Relaxed structures: I4/mmm TiAl3(112) on I4/mmm Bi2O2Se(112)

4 cells of TiAl3(112) on 3 of Bi2O2Se(112), with [1-10] along [1-10]; the film is strained by +1.8% and −0.6% in the plane and +0.1% along its normal. The learned potential PET-MAD placed the film on the substrate, for up to three pairs of terminations. DFT then relaxed up to 6 Å on each side of the interface, with the rest of the substrate held and the rest of the film rigid, and the same atoms of each slab alone.

The interface (72 Al, 54 Bi, 54 O, 27 Se and 24 Ti atoms), relaxed in r2SCAN+rVV10:
231
Lattice="5.4935 0 0 0 20.1024 0 0 0 48" pbc="T T F"
Bi 2.745 0.804 6.678
Bi 2.745 7.505 6.678
Bi 2.745 14.206 6.678
Se 5.486 2.231 7.039
O 1.435 5.794 7.016
O 4.054 5.794 7.015
Se 5.486 8.931 7.039
O 1.435 12.495 7.016
O 4.054 12.495 7.015
Se 5.486 15.632 7.039
O 1.435 19.196 7.016
O 4.054 19.196 7.015
Bi 2.744 4.15 7.651
Bi 2.744 10.851 7.651
Bi 2.744 17.552 7.651
Bi 5.492 6.309 8.602
Bi 5.492 13.01 8.602
Bi 5.492 19.71 8.602
Se 2.746 1.183 9.403
O 1.396 4.517 9.421
O 4.093 4.517 9.419
Se 2.746 7.884 9.403
O 1.396 11.218 9.421
O 4.093 11.218 9.419
Se 2.746 14.585 9.403
O 1.396 17.919 9.421
O 4.093 17.919 9.419
Bi 0.001 2.854 10.105
Bi 0.001 9.555 10.105
Bi 0.001 16.256 10.105
Bi 2.747 5.119 11.2
Bi 2.747 11.819 11.2
Bi 2.747 18.52 11.2
Se 0 0.055 11.936
O 1.373 3.405 11.936
O 4.12 3.405 11.936
Se 0 6.756 11.936
O 1.373 10.106 11.936
O 4.12 10.106 11.936
Se 0 13.456 11.936
O 1.373 16.807 11.936
O 4.12 16.807 11.936
Bi 2.747 1.692 12.671
Bi 2.747 8.393 12.671
Bi 2.747 15.093 12.671
Bi 0 3.993 13.706
Bi 0 10.693 13.706
Bi 0 17.394 13.706
O 1.373 2.279 14.441
O 4.12 2.279 14.441
Se 2.747 5.63 14.441
O 1.373 8.98 14.441
O 4.12 8.98 14.441
Se 2.747 12.33 14.441
O 1.373 15.681 14.441
O 4.12 15.681 14.441
Se 2.747 19.031 14.441
Bi 0 0.566 15.177
Bi 0 7.267 15.177
Bi 0 13.967 15.177
Bi 2.747 2.867 16.211
Bi 2.747 9.568 16.211
Bi 2.747 16.268 16.211
O 1.373 1.153 16.947
O 4.12 1.153 16.947
Se 0 4.504 16.947
O 1.373 7.854 16.947
O 4.12 7.854 16.947
Se 0 11.205 16.947
O 1.373 14.555 16.947
O 4.12 14.555 16.947
Se 0 17.905 16.947
Bi 2.747 6.141 17.682
Bi 2.747 12.842 17.682
Bi 2.747 19.542 17.682
Bi 0 1.741 18.716
Bi 0 8.441 18.716
Bi 0 15.142 18.716
O 1.373 0.027 19.452
O 4.12 0.027 19.452
Se 2.747 3.378 19.452
O 1.373 6.728 19.452
O 4.12 6.728 19.452
Se 2.747 10.079 19.452
O 1.373 13.429 19.452
O 4.12 13.429 19.452
Se 2.747 16.779 19.452
Bi 0 5.015 20.188
Bi 0 11.716 20.188
Bi 0 18.416 20.188
Bi 2.747 0.615 21.222
Bi 2.747 7.316 21.222
Bi 2.747 14.016 21.222
Se 0 2.252 21.957
O 1.373 5.602 21.957
O 4.12 5.602 21.957
Se 0 8.953 21.957
O 1.373 12.303 21.957
O 4.12 12.303 21.957
Se 0 15.653 21.957
O 1.373 19.004 21.957
O 4.12 19.004 21.957
Bi 2.756 3.85 22.736
Bi 2.718 17.268 22.713
Bi 2.916 10.573 22.855
Bi 0.116 13.036 23.599
Bi 5.479 19.61 23.634
Bi 0.021 6.159 23.662
Se 2.732 1.06 24.239
Se 2.727 14.443 24.227
O 1.333 17.876 24.441
O 1.333 4.443 24.469
O 4.12 4.459 24.475
Se 2.648 7.873 24.497
O 4.101 17.904 24.465
O 1.519 11.27 24.59
O 4.246 11.115 24.7
Bi 5.443 2.733 25.131
Bi 5.416 16.243 25.282
Bi 0.375 9.591 25.362
Bi 2.685 18.306 26.254
Bi 2.685 4.74 26.392
Bi 2.925 11.832 26.39
O 3.97 3.01 26.728
O 3.976 16.72 26.848
O 1.317 3.07 26.863
O 1.299 16.784 26.865
O 1.362 10.453 27.196
Bi 2.658 1.396 27.324
Bi 2.58 15.002 27.445
Bi 4.039 8.035 27.684
Se 5.324 5.472 27.767
O 4.072 10.588 27.834
Se 5.367 19.84 27.818
Se 5.326 14.087 27.896
Al 1.196 10.579 29.021
Ti 3.981 10.455 29.667
Al 1.367 5.476 29.848
Ti 4.08 5.402 29.947
Al 5.345 17.977 29.949
Ti 4.029 0.378 29.988
Al 1.266 0.467 29.96
Al 2.705 2.941 30.012
Al 5.368 12.866 30.028
Ti 4.007 15.436 29.96
Al 1.267 15.66 30.019
Al 2.673 18.017 30.024
Al 5.363 2.892 30.074
Al 2.644 7.89 30.068
Al 5.449 8.012 30.091
Al 2.601 12.911 30.059
Ti 1.26 3.981 32.197
Al 5.41 6.482 32.245
Ti 1.286 9.026 32.199
Al 4.035 9.041 32.223
Ti 1.244 13.998 32.208
Ti 1.23 19.036 32.208
Al 5.373 1.445 32.287
Al 2.634 1.462 32.253
Al 4.023 3.987 32.277
Al 2.659 6.483 32.292
Al 2.63 11.485 32.257
Al 5.397 11.486 32.289
Al 3.995 14.01 32.252
Al 2.627 16.524 32.267
Al 5.352 16.526 32.275
Al 3.992 19.05 32.264
Al 2.636 0.004 34.532
Al 5.381 0.006 34.533
Al 1.256 2.519 34.529
Ti 4.006 2.517 34.53
Al 2.636 5.03 34.532
Al 5.381 5.031 34.533
Al 1.256 7.545 34.529
Ti 4.006 7.543 34.53
Al 2.636 10.055 34.532
Al 5.381 10.057 34.533
Al 1.256 12.57 34.529
Ti 4.006 12.568 34.53
Al 2.636 15.081 34.532
Al 5.381 15.083 34.533
Al 1.256 17.596 34.529
Ti 4.006 17.594 34.53
Ti 1.26 1.085 36.813
Al 4.003 1.087 36.812
Al 2.634 3.599 36.816
Al 5.383 3.598 36.814
Ti 1.26 6.111 36.813
Al 4.003 6.113 36.812
Al 2.634 8.625 36.816
Al 5.383 8.623 36.814
Ti 1.26 11.136 36.813
Al 4.003 11.138 36.812
Al 5.383 13.649 36.814
Al 2.634 13.651 36.816
Ti 1.26 16.162 36.813
Al 4.003 16.164 36.812
Al 2.634 18.676 36.816
Al 5.383 18.674 36.814
Al 2.636 2.149 39.096
Al 5.382 2.15 39.094
Al 1.262 4.674 39.055
Ti 4.01 4.654 39.117
Al 2.636 7.175 39.096
Al 5.382 7.175 39.094
Al 1.262 9.699 39.055
Ti 4.01 9.68 39.117
Al 2.636 12.2 39.096
Al 5.382 12.201 39.094
Al 1.262 14.725 39.055
Ti 4.01 14.706 39.117
Al 2.636 17.226 39.096
Al 5.382 17.226 39.094
Ti 4.01 19.731 39.117
Al 1.262 19.75 39.055
Ti 1.263 3.234 41.318
Ti 1.263 8.26 41.318
Ti 1.263 13.285 41.318
Ti 1.263 18.311 41.318
Al 2.597 0.654 41.361
Al 5.423 0.656 41.358
Al 4.013 3.048 41.414
Al 2.597 5.68 41.361
Al 5.423 5.682 41.358
Al 4.013 8.074 41.414
Al 2.597 10.705 41.361
Al 5.423 10.707 41.358
Al 4.013 13.1 41.414
Al 2.597 15.731 41.361
Al 5.423 15.733 41.358
Al 4.013 18.125 41.414

The strained slab of I4/mmm TiAl3(112) alone (72 Al and 24 Ti atoms), relaxed in r2SCAN+rVV10:
96
Lattice="5.4935 0 0 0 20.1024 0 0 0 25.6" pbc="T T F"
Al 1.316 0.406 7.015
Al 1.316 5.432 7.015
Al 1.316 10.458 7.015
Al 1.316 15.483 7.015
Al 2.734 2.789 7.111
Al 5.39 2.788 7.111
Al 2.734 7.815 7.111
Al 5.39 7.814 7.111
Al 2.734 12.84 7.111
Al 5.39 12.84 7.111
Al 2.734 17.866 7.111
Al 5.39 17.865 7.111
Ti 4.062 0.234 7.169
Ti 4.062 5.259 7.169
Ti 4.062 10.285 7.169
Ti 4.062 15.31 7.169
Ti 1.315 3.842 9.336
Ti 1.315 8.868 9.336
Ti 1.315 13.893 9.336
Ti 1.315 18.919 9.336
Al 2.695 1.32 9.371
Al 5.428 1.32 9.371
Al 4.062 3.82 9.409
Al 2.695 6.346 9.371
Al 5.428 6.346 9.371
Al 4.062 8.846 9.409
Al 2.695 11.372 9.371
Al 5.428 11.371 9.371
Al 4.062 13.872 9.409
Al 2.695 16.397 9.371
Al 5.428 16.397 9.371
Al 4.062 18.897 9.409
Al 1.311 2.384 11.658
Ti 4.061 2.382 11.659
Al 2.691 4.895 11.66
Al 5.436 4.897 11.661
Al 1.311 7.41 11.658
Ti 4.061 7.408 11.659
Al 2.691 9.921 11.66
Al 5.436 9.922 11.661
Al 1.311 12.436 11.658
Ti 4.061 12.434 11.659
Al 2.691 14.946 11.66
Al 5.436 14.948 11.661
Al 1.311 17.461 11.658
Ti 4.061 17.459 11.659
Al 2.691 19.972 11.66
Al 5.436 19.974 11.661
Ti 1.314 0.95 13.942
Al 4.058 0.952 13.941
Al 2.689 3.465 13.944
Al 5.438 3.463 13.943
Ti 1.314 5.976 13.942
Al 4.058 5.978 13.941
Al 2.689 8.49 13.944
Al 5.438 8.489 13.943
Ti 1.314 11.001 13.942
Al 4.058 11.004 13.941
Al 2.689 13.516 13.944
Al 5.438 13.514 13.943
Ti 1.314 16.027 13.942
Al 4.058 16.029 13.941
Al 2.689 18.542 13.944
Al 5.438 18.54 13.943
Al 2.691 2.014 16.224
Al 5.437 2.015 16.222
Al 1.317 4.539 16.183
Ti 4.065 4.52 16.246
Al 2.691 7.04 16.224
Al 5.437 7.04 16.222
Ti 4.065 9.545 16.246
Al 1.317 9.565 16.183
Al 2.691 12.066 16.224
Al 5.437 12.066 16.222
Al 1.317 14.59 16.183
Ti 4.065 14.571 16.246
Al 2.691 17.091 16.224
Al 5.437 17.092 16.222
Al 1.317 19.616 16.183
Ti 4.065 19.596 16.246
Ti 1.318 3.099 18.446
Ti 1.318 8.125 18.446
Ti 1.318 13.15 18.446
Ti 1.318 18.176 18.446
Al 2.652 0.519 18.489
Al 5.478 0.521 18.486
Al 4.067 2.914 18.543
Al 2.652 5.545 18.489
Al 5.478 5.547 18.486
Al 4.067 7.939 18.543
Al 2.652 10.57 18.489
Al 5.478 10.572 18.486
Al 4.067 12.965 18.543
Al 2.652 15.596 18.489
Al 5.478 15.598 18.486
Al 4.067 17.99 18.543
